Relaxed surfaces of InHoS2 (R-3m)

Miller indices refer to the conventional cell with roughly a = 4.0 Å, c = 21.2 Å. A slab's termination, or an adsorbate's site, needn't be the most stable one. Unless it was free, the lattice is the bulk crystal's, which may come from another functional.

A (0001) slab (4 Ho, 4 In and 8 S atoms), relaxed in r2SCAN+rVV10 with the first 6 atoms held:
16
Lattice="3.9271 0 0 0 6.8019 0 0 0 30.262" pbc="T T F"
S 0 0 12.907
S 1.964 3.401 12.907
In 0 2.267 15.131
In 1.964 5.668 15.131
S 1.964 1.134 17.355
S 0 4.535 17.355
In 0 0.134 8.087
S 0 2.238 9.919
S 1.964 5.709 9.87
Ho 1.964 1.146 11.415
Ho 0 4.517 11.381
Ho 0 6.79 18.847
Ho 1.964 3.419 18.881
S 1.964 5.698 20.343
S 0 2.226 20.392
In 1.964 1 22.175

A (0001) slab (6 Ho, 6 In and 12 S atoms), relaxed in r2SCAN+rVV10 with the first 10 atoms held:
24
Lattice="3.9271 0 0 0 6.8019 0 0 0 37.7229" pbc="T T F"
In 0 2.267 15.131
In 1.964 5.668 15.131
S 1.964 1.134 17.355
S 0 4.535 17.355
Ho 0 0 18.861
Ho 1.964 3.401 18.861
S 0 2.267 20.368
S 1.964 5.668 20.368
In 1.964 1.134 22.592
In 0 4.535 22.592
In 0 0.154 8.08
S 0 2.223 9.938
S 1.964 5.729 9.858
Ho 1.964 1.143 11.443
Ho 0 4.522 11.354
S 1.964 3.444 12.884
S 0 6.76 12.926
S 0 0.042 24.797
S 1.964 3.358 24.838
Ho 1.964 5.659 26.28
Ho 0 2.28 26.369
S 0 4.579 27.785
S 1.964 1.073 27.865
In 0 6.648 29.643
